Relaxed surfaces of BaCu2O4 (P4/mnc)

Miller indices refer to the conventional cell with roughly a = 6.3 Å, c = 5.5 Å. A slab's termination, or an adsorbate's site, needn't be the most stable one. Unless it was free, the lattice is the bulk crystal's, which may come from another functional.

A (111) slab (6 Ba, 12 Cu and 24 O atoms), relaxed in r2SCAN+U with the first 14 atoms held:
42
Lattice="8.3514 0 0 3.3938 7.6308 0 0 0 25.3894" pbc="T T F"
O 2.306 2.733 11.359
O 9.307 4.812 11.359
O 5.131 6.046 12.146
Ba 4.958 3.221 12.224
Cu 9.133 3.221 12.224
Cu 6.655 7.036 12.224
O 4.785 0.396 12.301
O 8.96 1.63 13.088
O 7.61 3.709 13.088
O 3.434 4.944 13.875
Cu 7.436 2.119 13.953
Cu 4.958 5.934 13.953
Ba 9.133 5.934 13.953
O 6.481 6.924 14.031
O 5.948 3.885 8.097
O 5.32 6.398 8.276
Ba 7.866 5.544 8.687
O 5.173 1.006 8.763
Cu 4.573 4.89 8.809
Cu 6.366 2.39 9.104
O 8.022 3.018 9.273
O 3.001 5.706 9.426
O 3.955 3.484 9.729
Ba 0.822 0.485 10.061
Cu 2.488 4.26 10.425
O 6.835 7.231 10.433
Cu 5.009 0.566 10.503
O 6.578 1.431 10.671
O 7.491 0.585 14.911
O 5.918 2.504 14.967
Ba 1.904 1.173 15.412
O 9.959 3.911 15.618
Cu 3.219 4.798 15.688
Cu 5.958 0.867 15.824
O 4.793 5.754 15.773
O 9.574 6.838 16.494
O 4.38 0.996 16.794
Ba 5.636 3.776 17.233
Cu 7.877 6.826 17.246
Cu 9.622 4.659 17.377
O 3.104 4.492 17.485
O 7.853 5.064 17.677
